Relaxed structures: Fm-3m HoS(100) on Pnnm CrB4(101)

2 cells of HoS(100) on 1 of CrB4(101), with [010] along [010]; the film is strained by +0.8% and −0.1% in the plane and +0.1% along its normal. The learned potential PET-MAD placed the film on the substrate, for up to three pairs of terminations. DFT then relaxed up to 6 Å on each side of the interface, with the rest of the substrate held and the rest of the film rigid, and the same atoms of each slab alone.

The interface (40 B, 10 Cr, 10 Ho and 10 S atoms), relaxed in r2SCAN+rVV10:
70
Lattice="5.4516 0 0 0 5.4993 0 0 0 38.4" pbc="T T F"
B 4.511 2.125 6.918
B 3.671 4.875 6.92
B 0.681 2.382 7.085
B 2.052 5.134 7.087
Cr 0 0.33 7.398
Cr 2.732 3.079 7.395
B 3.453 0.982 7.6
B 4.728 3.733 7.599
B 1.755 1.247 7.765
B 0.976 3.998 7.767
B 4.465 0.709 9.167
B 3.715 3.457 9.166
B 0.707 1 9.336
B 2.022 3.751 9.338
Cr 2.728 1.657 9.751
Cr 5.451 4.406 9.752
B 4.739 2.298 10.132
B 3.438 5.049 10.131
B 0.983 2.567 10.281
B 1.743 5.315 10.281
B 3.708 2.036 11.602
B 4.47 4.786 11.602
B 2.009 2.287 11.753
B 0.717 5.036 11.753
Cr 2.726 0.194 12.151
Cr 0 2.944 12.151
B 4.734 0.851 12.548
B 3.443 3.601 12.548
B 0.982 1.102 12.699
B 1.744 3.852 12.699
B 3.705 0.57 14.038
B 4.472 3.32 14.038
B 2.003 0.809 14.179
B 0.723 3.559 14.179
Cr 0.001 1.478 14.584
Cr 2.725 4.228 14.584
B 3.455 2.145 14.973
B 4.721 4.895 14.973
B 1.754 2.386 15.116
B 0.971 5.136 15.116
B 4.497 1.881 16.525
B 3.68 4.63 16.525
B 0.759 2.058 16.628
B 1.965 4.808 16.628
Cr 0.002 0.022 16.978
Cr 2.723 2.771 16.978
B 3.464 0.743 17.354
B 4.712 3.492 17.353
B 1.797 0.909 17.497
B 0.927 3.658 17.497
Ho 0.005 1.978 19.373
Ho 2.716 4.728 19.373
S 2.734 1.984 20.422
S 5.437 4.733 20.422
Ho 2.722 2.018 23.059
S 5.449 2.017 23.084
S 2.721 4.766 23.083
Ho 5.447 4.768 23.059
S 2.721 2.009 25.846
Ho 5.447 2.009 25.846
Ho 2.721 4.758 25.846
S 5.447 4.758 25.846
Ho 2.72 2.008 28.633
S 5.445 2.009 28.562
S 2.72 4.759 28.562
Ho 5.446 4.758 28.633
Ho 5.445 2.01 31.194
Ho 2.719 4.759 31.194
S 2.718 2.01 31.505
S 5.444 4.759 31.505

The strained slab of Fm-3m HoS(100) alone (10 Ho and 10 S atoms), relaxed in r2SCAN+rVV10:
20
Lattice="5.4516 0 0 0 5.4993 0 0 0 25.6" pbc="T T F"
S 2.719 1.993 7.174
S 5.444 4.743 7.174
Ho 5.444 1.993 7.549
Ho 2.719 4.743 7.549
Ho 2.719 1.992 10.012
Ho 5.445 4.742 10.012
S 5.445 1.992 10.147
S 2.719 4.742 10.147
S 2.72 1.992 12.801
Ho 5.446 1.992 12.801
Ho 2.72 4.741 12.801
S 5.446 4.741 12.801
S 5.444 1.992 15.517
S 2.718 4.742 15.517
Ho 2.719 1.991 15.587
Ho 5.445 4.741 15.587
Ho 5.443 1.992 18.148
Ho 2.718 4.742 18.148
S 2.717 1.993 18.459
S 5.443 4.742 18.459
